Relaxed crystal structures

P4O3S6 (P21/m), relaxed in r2SCAN+D4:
{"group": "P2_1/m", "cell": {"a": 6.576, "b": 12.22, "c": 7.088, "beta": 103.68}, "sites": [["P", "2e", 0.2026, 0.25, 0.3127], ["P", "2e", 0.7108, 0.25, 0.5325], ["P", "4f", 0.3194, 0.1292, 0.6821], ["O", "2e", 0.2999, 0.25, 0.7703], ["O", "4f", 0.2008, 0.1477, 0.457], ["S", "2e", 0.4965, 0.25, 0.2548], ["S", "2e", 0.9785, 0.25, 0.0906], ["S", "4f", 0.2072, 0.0153, 0.8054], ["S", "4f", 0.3668, 0.6109, 0.3162]]}

SO2 (Aea2), relaxed in r2SCAN+D4:
{"group": "Aea2", "cell": {"a": 5.909, "b": 5.837, "c": 6.069}, "sites": [["S", "4a", 0, 0, 0], ["O", "8b", 0.1428, 0.1525, 0.1251]]}

S8O (Cm), relaxed in r2SCAN+D4:
{"group": "Cm", "cell": {"a": 8.201, "b": 8.615, "c": 6.959, "beta": 111.87}, "sites": [["S", "2a", 0.221, 0, 0.365], ["S", "4b", 0.0359, 0.2013, 0.2744], ["S", "4b", 0.071, 0.2769, 1.0215], ["S", "4b", 0.8714, 0.1942, 0.7576], ["S", "2a", 0.9592, 0, 0.6562], ["O", "2a", 0.3125, 0, 0.2192]]}

S8O (P-1), relaxed in r2SCAN+D4:
{"group": "P-1", "cell": {"a": 8.288, "b": 7.701, "c": 8.703, "alpha": 106.01, "beta": 109.23, "gamma": 59.34}, "sites": [["S", "2i", 0.9318, 0.1617, 0.844], ["S", "2i", 0.9406, 0.3981, 0.7463], ["S", "2i", 0.2032, 0.3699, 0.862], ["S", "2i", 0.3852, 0.2121, 0.6996], ["S", "2i", 0.5505, 0.9184, 0.7499], ["S", "2i", 0.4257, 0.7432, 0.5965], ["S", "2i", 0.2731, 0.7136, 0.7286], ["S", "2i", -0.0087, 0.891, 0.6539], ["O", "2i", 0.1037, 0.1021, 0.9797]]}

S8O (Cmc21), relaxed in r2SCAN+D4:
{"group": "Cmc2_1", "cell": {"a": 8.474, "b": 13.373, "c": 8.256}, "sites": [["S", "4a", 0, 0.0011, 0.0814], ["S", "8b", 0.2064, 0.0674, 0.9517], ["S", "8b", 0.282, 0.166, 0.1154], ["S", "8b", 0.1962, 0.3065, 0.0529], ["S", "4a", 0, 0.3365, 0.1896], ["O", "4a", 0, 0.0521, 0.2404]]}

S8O (Cmc21), relaxed in r2SCAN+D4:
{"group": "Cmc2_1", "cell": {"a": 13.603, "b": 8.08, "c": 8.047}, "sites": [["S", "4a", 0, 0.0102, 0], ["S", "4a", 0, 0.4429, 0.3573], ["S", "8b", 0.124, 0.4814, 0.496], ["S", "8b", 0.1299, 0.128, 0.1235], ["S", "8b", 0.1764, 0.282, 0.9459], ["O", "4a", 0, 0.0821, 0.8309]]}

S7O (P21), relaxed in r2SCAN+D4:
{"group": "P2_1", "cell": {"a": 7.551, "b": 8.061, "c": 7.007, "beta": 118.93}, "sites": [["S", "2a", -0.037, 0, 0.0166], ["S", "2a", 0.2983, 0.9107, 0.2037], ["S", "2a", 0.4225, 0.1009, 0.391], ["S", "2a", 0.4098, 0.0592, 0.697], ["S", "2a", 0.2381, 0.8623, 0.6459], ["S", "2a", 0.932, 0.9453, 0.4598], ["S", "2a", 0.8373, 0.8373, 0.1706], ["O", "2a", -0.0192, 0.1665, 0.1129]]}

S6O (P21), relaxed in r2SCAN+D4:
{"group": "P2_1", "cell": {"a": 6.944, "b": 8.138, "c": 6.513, "beta": 120.17}, "sites": [["S", "2a", 0.0458, 0, 0.0457], ["S", "2a", 0.3288, 0.8251, 0.1721], ["S", "2a", 0.5523, 0.9331, 0.4796], ["S", "2a", 0.4483, 0.8707, 0.7175], ["S", "2a", 0.1824, 1.0309, 0.6059], ["S", "2a", 0.9345, 0.9336, 0.2991], ["O", "2a", 0.1478, 0.164, 0.1179]]}

S7O (Cc), relaxed in r2SCAN+D4:
{"group": "Cc", "cell": {"a": 7.958, "b": 12.582, "c": 7.956, "beta": 98.97}, "sites": [["S", "4a", 0, 0.0141, 0], ["S", "4a", 0.2269, 0.0849, 0.1846], ["S", "4a", 0.3236, 0.1765, 0.0286], ["S", "4a", 0.1837, 0.3291, 0.0117], ["S", "4a", 1.0092, 0.3176, 0.161], ["S", "4a", 0.798, 0.2384, 0.0134], ["S", "4a", 0.7952, 0.0925, 0.1106], ["O", "4a", 1.0163, 0.0722, 0.8418]]}

S8O (P21), relaxed in r2SCAN+D4:
{"group": "P2_1", "cell": {"a": 7.668, "b": 7.909, "c": 8.327, "beta": 119.76}, "sites": [["S", "2a", 0.0336, 0.0302, 0.0248], ["S", "2a", 0.2936, 0.8601, 0.1847], ["S", "2a", 0.4715, 0, 0.4069], ["S", "2a", 0.4309, -0.0685, 0.6262], ["S", "2a", 0.2618, 0.1156, 0.6577], ["S", "2a", 0.9709, 1.0349, 0.5383], ["S", "2a", 0.8131, 0.122, 0.2658], ["S", "2a", 0.8062, 0.9386, 0.0986], ["O", "2a", 0.0984, 0.1961, 0.1181]]}
